Relaxed structures: I4/mmm In(001) on Cmmm Nb5B6(010)

1 cell of In(001) on 1 of Nb5B6(010), with [010] along [100]; the film is strained by −0.2% and −4.7% in the plane and +5.4% along its normal. The learned potential PET-MAD placed the film on the substrate, for up to three pairs of terminations. DFT then relaxed up to 6 Å on each side of the interface, with the rest of the substrate held and the rest of the film rigid, and the same atoms of each slab alone.

The interface (12 B, 5 In and 10 Nb atoms), relaxed in r2SCAN+rVV10:
27
Lattice="3.1517 0 0 0 3.2992 0 0 0 46.08" pbc="T T F"
Nb 1.574 3.298 6.63
B 3.15 1.646 7.333
B 1.573 1.648 8.274
Nb 3.148 3.298 9.174
B 1.573 1.649 10.074
B 3.15 1.65 11.027
Nb 1.576 0 11.761
Nb 0 1.65 13.583
B 1.576 0 14.332
B 0 0 15.368
Nb 1.576 1.65 16.118
Nb 0 0 17.94
B 1.576 1.65 18.677
B 0 1.65 19.638
Nb 1.576 0 20.54
B 0 1.65 21.441
B 1.576 1.65 22.402
Nb 0 0 23.128
Nb 1.576 1.65 24.969
B 0.001 0 25.747
B 1.577 0 26.68
Nb 0.001 1.65 27.515
In 1.577 0.001 29.512
In 1.582 1.659 32.168
In 3.136 0.027 34.723
In 1.56 1.668 37.164
In 3.135 0.022 39.612

The slab of Cmmm Nb5B6(010) alone (12 B and 10 Nb atoms), relaxed in r2SCAN+rVV10:
22
Lattice="3.1517 0 0 0 3.2992 0 0 0 34.56" pbc="T T F"
Nb 1.574 3.298 6.878
B 3.15 1.646 7.581
B 1.573 1.648 8.522
Nb 3.148 3.298 9.422
B 1.573 1.649 10.322
B 3.15 1.65 11.276
Nb 1.576 0 12.009
Nb 0 1.65 13.831
B 1.576 0 14.581
B 0 0 15.616
Nb 1.576 1.65 16.366
Nb 0 0 18.188
B 1.576 1.65 18.925
B 0 1.65 19.886
Nb 1.576 0 20.788
B 0 1.65 21.69
B 1.576 1.65 22.651
Nb 0 0 23.37
Nb 1.576 1.65 25.236
B 0 0 26.033
B 1.576 0 26.976
Nb 0.001 1.65 27.73

The strained slab of I4/mmm In(001) alone (5 In atoms), relaxed in r2SCAN+rVV10:
5
Lattice="3.1517 0 0 0 3.2992 0 0 0 23.04" pbc="T T F"
In 3.134 0.03 6.452
In 1.559 1.68 8.999
In 3.137 0.033 11.518
In 1.56 1.674 13.96
In 3.135 0.028 16.408

The interface (12 B, 5 In and 10 Nb atoms), relaxed in r2SCAN+rVV10:
27
Lattice="3.1517 0 0 0 3.2992 0 0 0 46.08" pbc="T T F"
Nb 3.15 1.648 6.633
B 1.574 3.294 7.372
B 3.151 3.297 8.354
Nb 1.577 1.647 9.112
Nb 0 0.001 10.937
B 1.576 1.65 11.667
B 0 1.65 12.628
Nb 1.576 0 13.53
B 0 1.65 14.431
B 1.576 1.65 15.392
Nb 0 0 16.129
Nb 1.576 1.65 17.951
B 0 0 18.701
B 1.576 0 19.737
Nb 0 1.65 20.487
Nb 1.576 0 22.308
B 0 1.65 23.056
B 1.576 1.65 24.012
Nb 0 0 24.918
B 1.576 1.65 25.844
B 0.001 1.65 26.728
Nb 1.577 0 27.531
In 0.001 1.652 29.562
In 0.01 0.018 32.212
In 1.599 1.685 34.762
In 0.022 0.027 37.204
In 1.597 1.68 39.651

The slab of Cmmm Nb5B6(010) alone (12 B and 10 Nb atoms), relaxed in r2SCAN+rVV10:
22
Lattice="3.1517 0 0 0 3.2992 0 0 0 34.56" pbc="T T F"
Nb 3.15 1.648 6.88
B 1.574 3.294 7.618
B 3.151 3.297 8.601
Nb 1.577 1.647 9.358
Nb 0 0.001 11.183
B 1.576 1.65 11.914
B 0 1.65 12.874
Nb 1.576 0 13.776
B 0 1.65 14.678
B 1.576 1.65 15.639
Nb 0 0 16.376
Nb 1.576 1.65 18.198
B 0 0 18.948
B 1.576 0 19.983
Nb 0 1.65 20.733
Nb 1.576 0 22.555
B 0 1.65 23.307
B 1.576 1.65 24.258
Nb 0 0 25.163
B 1.576 1.65 26.107
B 0 1.65 27.011
Nb 1.577 0 27.718
